Relaxed structures: P21/c Ba2Bi2O5(100) on P-3m1 SnS2(0001)

1 cell of Ba2Bi2O5(100) on 4 of SnS2(0001), with [001] along [1-100]; the film is strained by +4.5% and −2.9% in the plane and +0.3% along its normal. The learned potential PET-MAD placed the film on the substrate, for up to three pairs of terminations. DFT then relaxed up to 6 Å on each side of the interface, with the rest of the substrate held and the rest of the film rigid, and the same atoms of each slab alone.

The interface (12 Ba, 12 Bi, 30 O, 32 S and 16 Sn atoms), relaxed in r2SCAN+rVV10:
102
Lattice="0 6.3461 0 -7.3279 0 0 0 0 57.6" pbc="T T F"
S -5.494 1.06 6.699
S -1.83 1.06 6.699
S -7.326 4.234 6.699
S -3.662 4.234 6.699
Sn -7.326 0.003 8.164
Sn -3.662 0.003 8.164
Sn -5.494 3.176 8.164
Sn -1.83 3.176 8.164
S -3.664 2.118 9.627
S 0 2.118 9.627
S -5.496 5.291 9.627
S -1.832 5.291 9.627
S -5.496 1.058 12.624
S -1.832 1.058 12.624
S -3.664 4.231 12.624
S 0 4.231 12.624
Sn -3.664 0 14.088
Sn 0 0 14.088
Sn -5.496 3.173 14.088
Sn -1.832 3.173 14.088
S -3.664 2.115 15.552
S 0 2.115 15.552
S -5.496 5.288 15.552
S -1.832 5.288 15.552
S -5.496 1.058 18.552
S -1.832 1.058 18.552
S -3.664 4.231 18.552
S 0 4.231 18.552
Sn -3.664 0 20.016
Sn 0 0 20.016
Sn -5.496 3.173 20.016
Sn -1.832 3.173 20.016
S -3.664 2.115 21.48
S 0 2.115 21.48
S -5.496 5.288 21.48
S -1.832 5.288 21.48
S -5.486 1.041 24.518
S -1.822 1.018 24.5
S -7.327 4.216 24.49
S -3.662 4.229 24.481
Sn -1.833 3.155 25.934
Sn -5.481 3.167 25.953
Sn -7.322 6.32 25.971
Sn -3.653 6.327 25.983
S -3.623 2.113 27.424
S -0.002 2.104 27.427
S -5.486 5.254 27.435
S -1.829 5.258 27.442
O -5.061 0.796 29.892
Bi -5.392 2.834 30.352
Bi -7.153 6.275 30.47
O -6.839 1.805 31.611
O -3.92 2.838 31.78
O -6.21 4.907 31.755
O -1.507 6.032 31.789
Ba -3.954 0.107 32.154
Ba -1.476 3.424 32.262
Ba -0.382 0.21 34.091
Ba -5.118 3.379 34.071
O -5.229 0.658 34.463
O -0.255 3.799 34.523
O -2.951 5.003 34.55
O -2.53 1.846 34.605
Bi -3.722 0.664 35.864
Bi -1.81 3.853 35.871
O -4.595 2.538 36.758
O -0.933 5.712 36.764
Bi -0.046 1.236 37.646
Bi -5.464 4.427 37.648
O -6.254 0.048 38.973
O -1.589 1.333 39.002
O -6.571 3.238 38.976
O -3.909 4.496 38.997
Ba -4.06 1.671 39.429
Ba -1.445 4.839 39.435
Ba -0.412 1.657 41.325
Ba -5.12 4.829 41.323
O -2.924 0.103 41.774
O -5.276 2.004 41.75
O -2.613 3.265 41.773
O -0.261 5.176 41.754
Bi -3.722 2.077 43.101
Bi -1.81 5.266 43.107
O -0.933 0.778 44.001
O -4.595 3.951 43.994
Bi -0.046 2.648 44.883
Bi -5.464 5.84 44.885
O -6.177 1.47 46.147
O -6.604 4.683 46.203
O -3.901 5.889 46.232
O -1.551 2.662 46.294
Ba -4.027 3.125 46.665
Ba -1.441 6.293 46.719
Ba -5.131 6.236 48.494
Ba -0.272 3.22 48.617
O -0.252 0.473 49.018
O -5.151 3.628 48.986
O -2.536 4.736 48.998
O -3.188 1.501 49.203
Bi -3.47 3.402 50.306
Bi -1.71 0.515 50.459
O -1.359 2.527 50.867

The strained slab of P21/c Ba2Bi2O5(100) alone (12 Ba, 12 Bi and 30 O atoms), relaxed in r2SCAN+rVV10:
54
Lattice="0 6.3461 0 -7.3279 0 0 0 0 34.56" pbc="T T F"
O -5.06 0.765 6.803
Bi -5.396 2.786 7.219
Bi -7.15 6.24 7.364
O -6.875 1.803 8.464
O -3.936 2.829 8.657
O -6.214 4.906 8.672
O -1.507 6.013 8.686
Ba -3.955 0.091 9.056
Ba -1.49 3.411 9.181
Ba -0.384 0.193 10.987
Ba -5.123 3.369 10.961
O -5.233 0.651 11.364
O -0.256 3.786 11.431
O -2.954 4.989 11.448
O -2.536 1.835 11.505
Bi -3.728 0.655 12.769
Bi -1.816 3.844 12.775
O -4.6 2.529 13.662
O -0.939 5.702 13.668
Bi -0.051 1.226 14.55
Bi -5.47 4.418 14.553
O -6.26 0.039 15.877
O -1.594 1.324 15.906
O -6.577 3.229 15.88
O -3.915 4.487 15.902
Ba -4.066 1.662 16.334
Ba -1.45 4.829 16.339
Ba -0.418 1.647 18.229
Ba -5.126 4.819 18.227
O -2.93 0.094 18.678
O -5.281 1.995 18.655
O -2.619 3.255 18.677
O -0.267 5.167 18.658
Bi -3.728 2.068 20.005
Bi -1.816 5.257 20.012
O -0.939 0.769 20.905
O -4.6 3.942 20.898
Bi -0.051 2.639 21.787
Bi -5.47 5.831 21.789
O -6.183 1.46 23.052
O -6.61 4.674 23.107
O -3.906 5.88 23.136
O -1.557 2.652 23.198
Ba -4.032 3.116 23.569
Ba -1.447 6.284 23.623
Ba -5.137 6.226 25.398
Ba -0.278 3.211 25.522
O -0.258 0.464 25.923
O -5.157 3.619 25.891
O -2.542 4.727 25.902
O -3.193 1.492 26.108
Bi -3.475 3.392 27.21
Bi -1.716 0.506 27.363
O -1.365 2.518 27.772
